Relaxed point defects in TaLi3O4 (C2/c)

Each is one defect in a periodic cell, named by the atoms that it adds and removes. Nearby atoms may have rearranged, and its site needn't be the most stable one. Unless it was free, the lattice is the bulk crystal's, which may come from another functional.

One interstitial H atom (HLi48O64Ta16, charge +1), loosely relaxed in r2SCAN+rVV10:
129
Lattice="-4.228 0 -8.2394 8.4405 -8.457 -0.0002 -8.4405 -8.457 0.0002" pbc="T T T"
H -7.039 -7.296 -7.785
O -4.22 -13.828 -7.251
Li -6.287 -13.673 -7.285
O 0.012 -9.593 -7.259
Li -10.553 -9.496 -7.284
Li -2.037 -9.47 -7.287
O -4.222 -9.36 -7.298
O -4.222 -5.379 -7.256
O 0.008 -5.153 -7.292
O -8.398 -5.13 -7.266
O -4.221 -0.938 -7.297
Ta -4.112 -15.707 -7.207
Li -4.402 -11.834 -7.198
Ta -8.305 -11.486 -7.198
Ta 0.15 -11.469 -7.19
O -8.438 -9.602 -7.23
Li -0.127 -7.576 -7.21
O -6.288 -7.411 -7.152
O -2.178 -7.374 -7.161
Ta -4.024 -7.255 -7.24
Li -6.237 -5.129 -7.24
Li -4.38 -3.324 -7.203
Li -2.111 -13.736 -7.112
O -6.421 -11.61 -7.145
O -1.984 -11.632 -7.114
Li -6.314 -9.549 -7.094
Li 2.115 -9.499 -7.112
Li -8.833 -7.678 -7.1
O -10.675 -7.402 -7.147
O 2.219 -7.41 -7.106
Li -2.099 -5.242 -7.121
O -2.005 -3.168 -7.11
O -6.408 -3.144 -7.145
O -4.433 -7.411 -5.303
Li -0.018 -13.713 -5.233
O -4.143 -11.612 -5.197
O -0.124 -11.617 -5.231
Ta -2.265 -11.482 -5.151
Li -4.241 -9.497 -5.243
Li 4.202 -9.498 -5.227
O -8.367 -7.387 -5.196
O 0.089 -7.399 -5.189
O 4.092 -7.406 -5.232
Li 0 -5.266 -5.231
O -4.144 -3.168 -5.186
O -0.135 -3.176 -5.23
Li -2.024 -16.034 -5.114
Li -4.279 -13.678 -5.054
O -2.129 -13.608 -5.05
Li -6.157 -11.824 -5.14
Li 2.282 -11.787 -5.131
O -2.136 -9.597 -5.11
Li -0.05 -9.462 -5.057
Li -1.879 -7.595 -5.146
Ta 1.968 -7.253 -5.13
O -6.35 -5.368 -5.09
O 2.095 -5.373 -5.092
Li -4.283 -5.215 -5.083
O -2.14 -5.157 -5.064
Ta -2.265 -3.019 -5.142
O -2.139 -1.139 -5.09
Li -8.507 -9.462 -5.043
O -6.356 -9.358 -5.026
O 2.098 -9.394 -5.042
Ta -6.501 -7.243 -5.03
O -2.1 -11.733 -3.181
Li 0.063 -11.694 -3.179
Li -4.113 -7.462 -3.233
O 2.124 -7.523 -3.171
Li 4.274 -7.45 -3.153
O -2.088 -7.308 -3.171
O -2.106 -3.301 -3.176
Li 0.056 -3.229 -3.169
O -2.104 -15.753 -3.126
Ta -1.968 -13.868 -3.082
O -6.304 -11.542 -3.126
O 2.134 -11.546 -3.115
Ta -6.186 -9.676 -3.062
Ta 2.264 -9.661 -3.082
Li -2.272 -9.393 -3.104
O -6.324 -7.486 -3.132
Ta -1.955 -5.407 -3.104
O -0.079 -5.286 -3.055
Li 1.943 -5.106 -3.077
Li -2.298 -0.872 -3.077
O -4.099 -13.721 -2.988
O -0.086 -13.742 -3.028
Li -4.204 -11.646 -2.994
O -8.307 -9.496 -2.989
O -4.308 -9.481 -3.023
O 0.13 -9.514 -2.988
O 4.137 -9.518 -3.025
Li -8.485 -7.412 -2.962
Li 0.025 -7.413 -3.03
O -4.095 -5.329 -2.972
Li -6.482 -5.09 -3.049
Li -4.214 -3.188 -2.993
Li -2.038 -7.529 -1.255
O -2.234 -13.719 -1.115
Li -2.122 -11.641 -1.106
O -6.452 -9.491 -1.107
O -2.006 -9.524 -1.09
O 1.987 -9.502 -1.11
O 6.41 -9.518 -1.08
Li -6.377 -7.408 -1.068
Li 2.13 -7.408 -1.147
O -2.189 -5.265 -1.131
O 2.193 -5.288 -1.068
Li -2.111 -3.184 -1.113
O 2.235 -13.796 -1.049
Li 0.166 -13.571 -1.023
O -0.002 -11.555 -0.963
Ta -0.124 -9.68 -1.024
Li -4.018 -9.331 -1
Li 4.393 -9.316 -1.021
O 4.208 -7.299 -0.977
Ta -4.323 -5.424 -0.992
Ta 4.074 -5.415 -1.022
Li 0.14 -5.09 -1.035
O -0.012 -3.076 -0.982
Ta -0.156 -1.197 -1.022
O -0.027 -15.976 -0.931
O 4.223 -11.781 -0.925
O -4.238 -11.739 -0.925
Li 2.073 -11.701 -0.932
O -0.022 -7.515 -0.944
Li 6.263 -7.452 -0.95
Li 2.048 -3.242 -0.927
O -4.055 -7.304 -0.785

One interstitial H atom (HLi48O64Ta16, charge -1), loosely relaxed in r2SCAN+rVV10:
129
Lattice="-4.228 0 -8.2394 8.4405 -8.457 -0.0002 -8.4405 -8.457 0.0002" pbc="T T T"
O -4.204 -13.844 -7.269
Li -6.268 -13.69 -7.298
O -8.413 -9.599 -7.264
O -0.014 -9.59 -7.252
Li -10.481 -9.454 -7.298
Li -2.079 -9.45 -7.3
O -4.204 -9.425 -7.331
Li -6.294 -5.245 -7.283
O 0.019 -5.171 -7.305
O -8.485 -5.14 -7.327
O -4.208 -0.934 -7.277
Ta -4.065 -15.733 -7.209
Li -4.391 -11.804 -7.218
O -6.41 -11.634 -7.17
Ta -8.287 -11.482 -7.217
Ta 0.132 -11.47 -7.205
Li -0.203 -7.583 -7.205
O -10.626 -7.392 -7.159
O -2.201 -7.406 -7.187
Ta -4.102 -7.262 -7.225
O -4.187 -5.375 -7.235
Li -4.396 -3.363 -7.189
O -6.433 -3.123 -7.179
Li -2.119 -13.726 -7.135
O -2.015 -11.631 -7.119
Li 2.11 -9.491 -7.141
Li -6.327 -9.449 -7.066
Li -8.515 -7.552 -7.143
O -6.171 -7.399 -7.082
O 2.228 -7.407 -7.116
Li -2.112 -5.285 -7.114
O -1.971 -3.184 -7.11
Li -0.024 -13.787 -5.295
Li -4.259 -9.528 -5.258
O -4.266 -7.527 -5.285
O -6.521 -5.265 -5.344
O -0.106 -3.195 -5.255
Li -1.867 -16.035 -5.152
Li 2.253 -11.787 -5.188
O -4.149 -11.638 -5.201
O -0.152 -11.612 -5.244
Ta -2.27 -11.487 -5.151
Li 4.227 -9.5 -5.238
Li -2.012 -7.578 -5.16
O 0.075 -7.394 -5.197
O 4.086 -7.407 -5.241
Ta 1.956 -7.26 -5.157
Li -0.01 -5.273 -5.235
O -4.116 -3.157 -5.193
Li -4.282 -13.691 -5.07
O -2.136 -13.622 -5.059
Li -6.176 -11.813 -5.143
O -2.141 -9.608 -5.091
Li -8.437 -9.391 -5.066
Li -0.084 -9.443 -5.067
O 2.09 -9.391 -5.067
O -8.312 -7.367 -5.126
O 2.093 -5.381 -5.106
Ta -2.229 -3.019 -5.14
O -2.105 -1.137 -5.109
O -6.323 -9.414 -5.044
Ta -6.366 -7.142 -5.019
Li -4.276 -5.165 -5.042
O -2.116 -5.157 -5.04
H -5.37 -6.262 -3.885
O -2.11 -11.759 -3.184
Li 0.036 -11.677 -3.188
O 2.122 -11.53 -3.164
Li -4.132 -7.5 -3.169
O 2.124 -7.527 -3.188
Li 4.288 -7.467 -3.18
O -2.042 -3.266 -3.182
Li 0.065 -3.232 -3.167
O -2.096 -15.775 -3.137
Ta -1.961 -13.892 -3.094
O -6.337 -11.59 -3.127
Ta -6.202 -9.685 -3.103
Ta 2.253 -9.649 -3.101
Li -2.305 -9.336 -3.091
O -6.553 -7.728 -3.064
Li -8.469 -7.472 -3.055
O -2.106 -7.295 -3.134
Ta -1.946 -5.412 -3.067
Li 1.935 -5.103 -3.083
Li -6.542 -5.016 -3.128
Li -2.233 -0.9 -3.078
O -4.095 -13.746 -2.996
O -0.09 -13.727 -3.036
Li -4.231 -11.656 -3.002
O -8.382 -9.627 -2.979
O -4.316 -9.538 -3.021
O 0.122 -9.509 -3.012
O 4.137 -9.517 -3.046
Li 0.003 -7.418 -3.01
O -0.063 -5.29 -3.024
Li -4.181 -3.135 -2.989
O -3.984 -5.107 -2.941
O -2.229 -13.742 -1.126
O 2.195 -13.739 -1.13
Li -2.122 -11.651 -1.123
O -6.472 -9.576 -1.094
O -2.035 -9.518 -1.094
O 1.984 -9.515 -1.138
O 6.414 -9.522 -1.056
Li -6.35 -7.442 -1.131
Li 2.102 -7.424 -1.1
O -2.203 -5.286 -1.087
O 2.2 -5.303 -1.072
Li -2.111 -3.184 -1.082
Li 0.175 -13.572 -1.042
Li 2.052 -11.678 -0.954
O -0.019 -11.548 -1.004
Ta -0.158 -9.663 -1.039
Li -4.062 -9.326 -1.033
Li 4.398 -9.339 -1.029
O -0.016 -7.54 -0.956
O -4.234 -7.291 -1.022
O 4.21 -7.321 -0.983
Ta -4.367 -5.405 -1.035
Ta 4.077 -5.439 -1.027
Li 0.171 -5.096 -1.01
Ta -0.138 -1.231 -1.019
O -0.025 -16.005 -0.923
O -4.225 -11.765 -0.938
O 4.198 -11.718 -0.928
Li 6.286 -7.476 -0.945
Li -2.165 -7.445 -0.928
Li 2.051 -3.233 -0.946
O -0.027 -3.112 -0.925

One interstitial H atom (HLi48O64Ta16, atomic moments summing to 0.8 μB), loosely relaxed in r2SCAN+rVV10:
129
Lattice="-4.228 0 -8.2394 8.4405 -8.457 -0.0002 -8.4405 -8.457 0.0002" pbc="T T T"
H -7.039 -7.301 -7.792
Li -6.281 -13.69 -7.283
O 0.015 -9.59 -7.261
Li -10.56 -9.477 -7.264
Li -2.032 -9.466 -7.295
O -4.229 -9.363 -7.3
O -4.214 -5.385 -7.263
O 0.01 -5.161 -7.294
O -8.398 -5.121 -7.265
O -4.217 -0.914 -7.274
Ta -4.111 -15.741 -7.211
O -4.229 -13.84 -7.246
Li -4.415 -11.849 -7.2
Ta -8.306 -11.48 -7.199
Ta 0.163 -11.465 -7.185
O -8.434 -9.605 -7.218
Li 2.167 -9.498 -7.202
Li -0.108 -7.582 -7.212
O -6.283 -7.399 -7.161
O -2.178 -7.383 -7.164
Ta -4.022 -7.265 -7.24
Li -6.229 -5.139 -7.233
Li -4.377 -3.299 -7.212
Li -2.132 -13.735 -7.11
O -6.424 -11.618 -7.145
O -1.982 -11.626 -7.117
Li -6.31 -9.551 -7.073
Li -8.834 -7.671 -7.106
O -10.67 -7.377 -7.121
O 2.209 -7.399 -7.105
Li -2.102 -5.248 -7.123
O -2.002 -3.181 -7.108
O -6.401 -3.149 -7.138
O -4.424 -7.397 -5.302
Li -0.006 -13.716 -5.236
O -4.151 -11.615 -5.205
O -0.126 -11.612 -5.23
Ta -2.276 -11.47 -5.157
Li -4.291 -9.496 -5.155
Li 4.2 -9.498 -5.237
O -8.378 -7.362 -5.211
O 0.089 -7.405 -5.185
O 4.085 -7.402 -5.222
Li 0 -5.276 -5.234
O -4.143 -3.177 -5.184
O -0.138 -3.19 -5.232
Li -2.016 -16.031 -5.113
Li -4.286 -13.686 -5.071
O -2.135 -13.595 -5.052
Li -6.165 -11.813 -5.13
Li 2.292 -11.807 -5.129
O -2.137 -9.591 -5.11
Li -0.047 -9.46 -5.052
Li -8.501 -9.447 -5.066
O -6.363 -9.333 -5.052
Li -1.886 -7.598 -5.142
Ta 1.973 -7.264 -5.13
O -6.342 -5.379 -5.094
O 2.087 -5.379 -5.086
Li -4.292 -5.23 -5.082
O -2.14 -5.166 -5.062
Ta -2.265 -3.019 -5.143
O -2.144 -1.143 -5.1
O 2.098 -9.396 -5.036
Ta -6.509 -7.273 -5.023
O -2.11 -11.724 -3.184
Li 0.063 -11.687 -3.181
Li -4.135 -7.505 -3.221
O 2.125 -7.529 -3.163
Li 4.288 -7.467 -3.16
O -2.098 -7.314 -3.166
O -2.101 -3.307 -3.181
Li 0.047 -3.254 -3.176
O -2.11 -15.736 -3.133
Ta -1.979 -13.855 -3.085
O -6.33 -11.563 -3.121
O 2.139 -11.548 -3.113
Ta 2.273 -9.662 -3.08
O -8.409 -9.426 -3.087
Li -2.348 -9.404 -3.094
O -6.363 -7.464 -3.124
Ta -1.96 -5.414 -3.101
O -0.083 -5.299 -3.053
Li -6.487 -5.108 -3.055
Li 1.948 -5.112 -3.078
Li -2.208 -0.877 -3.05
O -4.105 -13.718 -2.989
O -0.096 -13.727 -3.032
Li -4.24 -11.586 -2.992
Ta -6.306 -9.688 -3.004
O -4.348 -9.485 -3.037
O 0.135 -9.52 -2.987
O 4.145 -9.524 -3.023
Li -8.503 -7.39 -2.979
Li 0.021 -7.426 -3.03
O -4.096 -5.326 -2.966
Li -4.204 -3.185 -2.989
Li -2.044 -7.538 -1.252
O -2.235 -13.711 -1.117
Li -2.134 -11.635 -1.109
O -2.015 -9.529 -1.093
O 1.981 -9.508 -1.108
O 6.459 -9.52 -1.068
Li -6.37 -7.38 -1.065
Li 2.133 -7.419 -1.143
O -2.188 -5.263 -1.13
O 2.2 -5.302 -1.067
Li -2.075 -3.124 -1.114
Ta -0.024 -1.212 -1.082
O 2.241 -13.782 -1.046
Li 0.156 -13.594 -1.014
O -0.008 -11.557 -0.962
Ta -0.136 -9.682 -1.026
O -6.352 -9.408 -1.01
Li -4.107 -9.327 -1.031
Li 4.476 -9.329 -1.032
Li 6.3 -7.502 -0.967
O 4.22 -7.308 -0.982
Ta -4.316 -5.408 -0.986
Ta 4.083 -5.427 -1.026
Li 0.149 -5.093 -1.032
O 0.016 -3.099 -0.984
O 0.004 -15.952 -0.937
O 4.232 -11.77 -0.923
O -4.244 -11.747 -0.919
Li 2.067 -11.698 -0.93
O -0.025 -7.524 -0.948
Li 2.063 -3.268 -0.929
O -4.049 -7.29 -0.773
